Relaxed structures: P63/mmc K3Bi(10-10) on Fm-3m Cs2ZrCl6(111)

2 cells of K3Bi(10-10) on 3 of Cs2ZrCl6(111), with [1-21-3] along [1-21]; the film is strained by +3.1% and +0.8% in the plane and −0.9% along its normal. The learned potential PET-MAD placed the film on the substrate, for up to three pairs of terminations. DFT then relaxed up to 6 Å on each side of the interface, with the rest of the substrate held and the rest of the film rigid, and the same atoms of each slab alone.

The interface (20 Bi, 72 Cl, 24 Cs, 60 K and 12 Zr atoms), relaxed in r2SCAN+rVV10:
188
Lattice="0 12.636 0 -10.9431 -6.318 0 0 0 64" pbc="T T F"
Cl -9.186 -5.298 7.207
Cl -7.298 -2.028 7.204
Cl -9.059 1.021 7.21
Cl -5.538 1.02 7.207
Cl -1.764 1.021 7.21
Cl -3.65 4.29 7.204
Cl -5.412 7.339 7.21
Cl -1.891 7.338 7.207
Cl -0.003 10.608 7.204
Cs -10.939 -2.104 7.258
Cs -3.643 -2.104 7.258
Cs -7.291 4.214 7.258
Zr -7.297 0.004 8.6
Zr -0.002 0.004 8.6
Zr -3.65 6.322 8.6
Cl -9.033 -1.002 10.062
Cl -5.563 -1.001 10.062
Cl -1.738 -1.002 10.062
Cl -7.298 2.005 10.067
Cl -0.002 2.005 10.067
Cl -9.211 5.317 10.062
Cl -5.385 5.316 10.062
Cl -1.916 5.317 10.062
Cl -3.65 8.323 10.067
Cs -7.293 -4.207 10.167
Cs -10.94 2.111 10.167
Cs -3.645 2.111 10.167
Cs -7.295 0 13.15
Cs 0 0 13.15
Cs -3.648 6.318 13.15
Cl -9.045 -3.202 13.21
Cl -5.546 -3.202 13.21
Cl -3.648 0.085 13.21
Cl -9.193 3.116 13.21
Cl -5.397 3.116 13.21
Cl -1.898 3.116 13.21
Cl -7.295 6.404 13.21
Cl 0 6.404 13.21
Cl -1.75 9.434 13.21
Zr -7.295 -4.212 14.639
Zr -3.648 2.106 14.639
Zr 0 8.424 14.639
Cl -9.045 -5.222 16.067
Cl -7.295 -2.192 16.067
Cs -3.648 -2.106 16.128
Cl -9.193 1.096 16.067
Cl -5.397 1.096 16.067
Cl -1.898 1.096 16.067
Cl -3.648 4.127 16.067
Cs -7.295 4.212 16.128
Cs 0 4.212 16.128
Cl -5.546 7.414 16.067
Cl -1.75 7.414 16.067
Cl 0 10.444 16.067
Cs -7.295 -4.212 19.106
Cs -3.648 2.106 19.106
Cs 0 8.424 19.106
Cl -9.193 -1.096 19.167
Cl -5.397 -1.096 19.167
Cl -1.898 -1.096 19.167
Cl -7.295 2.191 19.167
Cl 0 2.192 19.167
Cl -9.045 5.222 19.167
Cl -5.546 5.222 19.167
Cl -1.75 5.222 19.167
Cl -3.648 8.51 19.167
Zr -3.648 -2.106 20.596
Zr -7.295 4.212 20.596
Zr 0 4.212 20.596
Cl -9.193 -3.116 22.024
Cl -5.397 -3.116 22.024
Cl -3.648 -0.086 22.024
Cl -9.045 3.202 22.024
Cl -5.546 3.202 22.024
Cl -1.75 3.202 22.024
Cl -7.295 6.232 22.024
Cl 0 6.232 22.024
Cl -1.898 9.52 22.024
Cs -7.295 0 22.085
Cs 0 0 22.085
Cs -3.648 6.318 22.085
Cs -3.677 -2.122 25.044
Cs -0.002 4.223 25.049
Cl -9.202 -5.311 25.101
Cl -1.783 1.014 25.111
Cs -7.287 4.222 25.055
Cl -0.006 10.594 25.1
Cl -7.311 -1.987 25.249
Cl -9.067 1.049 25.195
Cl -3.654 4.26 25.239
Cl -5.564 1.036 25.253
Cl -5.393 7.302 25.287
Cl -1.921 7.305 25.253
Zr -0.02 -0.008 26.505
Zr -7.351 0.053 26.661
Zr -3.642 6.248 26.698
Cs -0.03 8.458 27.925
Cs -7.272 -4.163 27.996
Cl -0.014 2.046 27.95
Cs -3.609 2.057 27.989
Cl -9.186 5.296 27.968
Cl -1.765 11.607 27.971
Cl -9.113 -0.977 28.114
Cl -1.896 5.262 28.149
Cl -5.599 -0.96 28.166
Cl -7.355 2.031 28.166
Cl -5.399 5.249 28.179
Cl -3.638 8.28 28.202
K -3.829 -2.153 30.326
K -9.937 -5.696 30.466
K -7.801 -0.354 31.016
K -4.488 6.281 31.153
Bi -6.897 -3.761 32.092
Bi -1.567 -0.585 32.42
K -10.697 2.531 32.617
K -3.431 2.524 32.609
K -10.496 -3.46 33.614
K -8.519 5.736 33.822
Bi -7.038 2.399 33.896
Bi -1.69 5.769 33.9
K -5.215 -0.698 33.976
K -3.46 8.872 34.024
K -9.623 0.617 35.6
K -4.509 4.401 35.611
K -7.051 -3.749 35.665
K -1.501 -0.549 35.782
Bi -9.748 -5.372 37.387
Bi -4.277 -2.212 37.387
K -6.096 0.943 37.424
K -7.931 4.109 37.425
K -0.625 4.102 37.424
K -2.459 7.269 37.425
K -7.927 -2.205 39.171
Bi -9.748 0.946 39.209
K -2.456 0.954 39.171
Bi -4.277 4.105 39.209
K -6.1 7.257 39.169
K -0.629 10.416 39.169
K -9.749 -5.37 40.916
K -4.277 -2.211 40.916
K -7.013 2.527 40.937
K -1.542 5.686 40.937
Bi -7.012 -3.792 42.645
Bi -1.541 -0.633 42.645
K -8.832 -0.637 42.682
K -10.666 2.53 42.683
K -3.361 2.522 42.682
K -5.195 5.689 42.683
K -10.663 -3.785 44.429
K -5.192 -0.626 44.429
K -8.836 5.678 44.426
K -3.365 8.837 44.426
Bi -7.013 2.525 44.467
Bi -1.541 5.684 44.467
K -7.013 -3.791 46.173
K -1.542 -0.632 46.173
K -9.749 0.948 46.194
K -4.277 4.107 46.194
Bi -9.748 -5.372 47.903
Bi -4.277 -2.212 47.903
K -6.096 0.943 47.94
K -7.931 4.109 47.941
K -0.625 4.102 47.94
K -2.459 7.269 47.941
K -7.927 -2.205 49.686
Bi -9.748 0.946 49.725
K -2.456 0.954 49.686
Bi -4.277 4.105 49.725
K -6.1 7.257 49.684
K -0.629 10.416 49.684
K -9.747 -5.371 51.45
K -4.276 -2.212 51.45
K -7.009 2.518 51.383
K -1.537 5.678 51.383
K -8.827 -0.642 53.155
K -10.674 2.524 53.159
K -3.356 2.518 53.155
K -5.203 5.684 53.159
Bi -7.008 -3.795 53.311
Bi -1.537 -0.636 53.311
K -10.687 -3.721 54.919
K -5.216 -0.562 54.919
Bi -7.003 2.524 54.878
K -8.802 5.607 54.911
Bi -1.532 5.683 54.878
K -3.33 8.766 54.911
K -9.738 0.943 56.686
K -4.267 4.102 56.686

The strained slab of P63/mmc K3Bi(10-10) alone (20 Bi and 60 K atoms), relaxed in r2SCAN+rVV10:
80
Lattice="0 12.636 0 -10.9431 -6.318 0 0 0 40.32" pbc="T T F"
K -9.751 -5.371 7.033
K -4.284 -2.205 7.035
Bi -7.014 -3.791 8.838
K -8.811 -0.718 8.797
Bi -1.54 -0.633 8.839
K -3.314 2.447 8.801
K -10.713 2.607 8.781
K -5.25 5.762 8.775
Bi -7.024 2.525 10.41
Bi -1.548 5.678 10.405
K -10.673 -3.789 10.567
K -5.209 -0.628 10.555
K -8.841 5.673 10.565
K -3.371 8.828 10.563
K -4.292 4.115 12.247
K -7.027 -3.79 12.337
K -1.555 -0.629 12.338
K -9.762 0.958 12.25
Bi -9.761 -5.367 13.988
Bi -4.289 -2.208 13.988
K -6.109 0.948 14.025
K -7.943 4.114 14.026
K -0.637 4.107 14.025
K -2.471 7.273 14.026
K -7.94 -2.201 15.772
Bi -9.761 0.951 15.81
K -2.469 0.958 15.772
Bi -4.29 4.11 15.81
K -6.113 7.262 15.77
K -0.641 10.421 15.77
K -9.762 -5.366 17.516
K -4.29 -2.207 17.516
K -7.026 2.532 17.537
K -1.554 5.691 17.537
Bi -7.025 -3.787 19.246
Bi -1.553 -0.628 19.246
K -8.845 -0.632 19.283
K -10.679 2.535 19.284
K -3.373 2.527 19.283
K -5.207 5.694 19.284
K -10.676 -3.78 21.029
K -5.204 -0.621 21.029
K -8.849 5.683 21.027
K -3.377 8.842 21.027
Bi -7.025 2.53 21.068
Bi -1.554 5.689 21.068
K -7.026 -3.786 22.774
K -1.554 -0.627 22.774
K -9.762 0.952 22.795
K -4.29 4.112 22.795
Bi -9.761 -5.367 24.503
Bi -4.289 -2.208 24.503
K -6.109 0.948 24.54
K -7.943 4.114 24.541
K -0.637 4.107 24.54
K -2.471 7.273 24.541
K -7.94 -2.201 26.287
Bi -9.761 0.951 26.325
K -2.469 0.958 26.287
Bi -4.29 4.11 26.325
K -6.113 7.262 26.285
K -0.641 10.421 26.285
K -7.021 2.523 27.984
K -1.55 5.682 27.984
K -9.76 -5.366 28.05
K -4.288 -2.207 28.05
K -8.84 -0.637 29.756
K -10.687 2.529 29.76
K -3.368 2.522 29.756
K -5.215 5.688 29.76
Bi -7.021 -3.791 29.912
Bi -1.549 -0.632 29.912
K -10.7 -3.716 31.519
K -5.228 -0.557 31.519
Bi -7.016 2.529 31.479
K -8.815 5.612 31.512
Bi -1.544 5.688 31.479
K -3.343 8.771 31.512
K -9.751 0.948 33.287
K -4.279 4.107 33.287
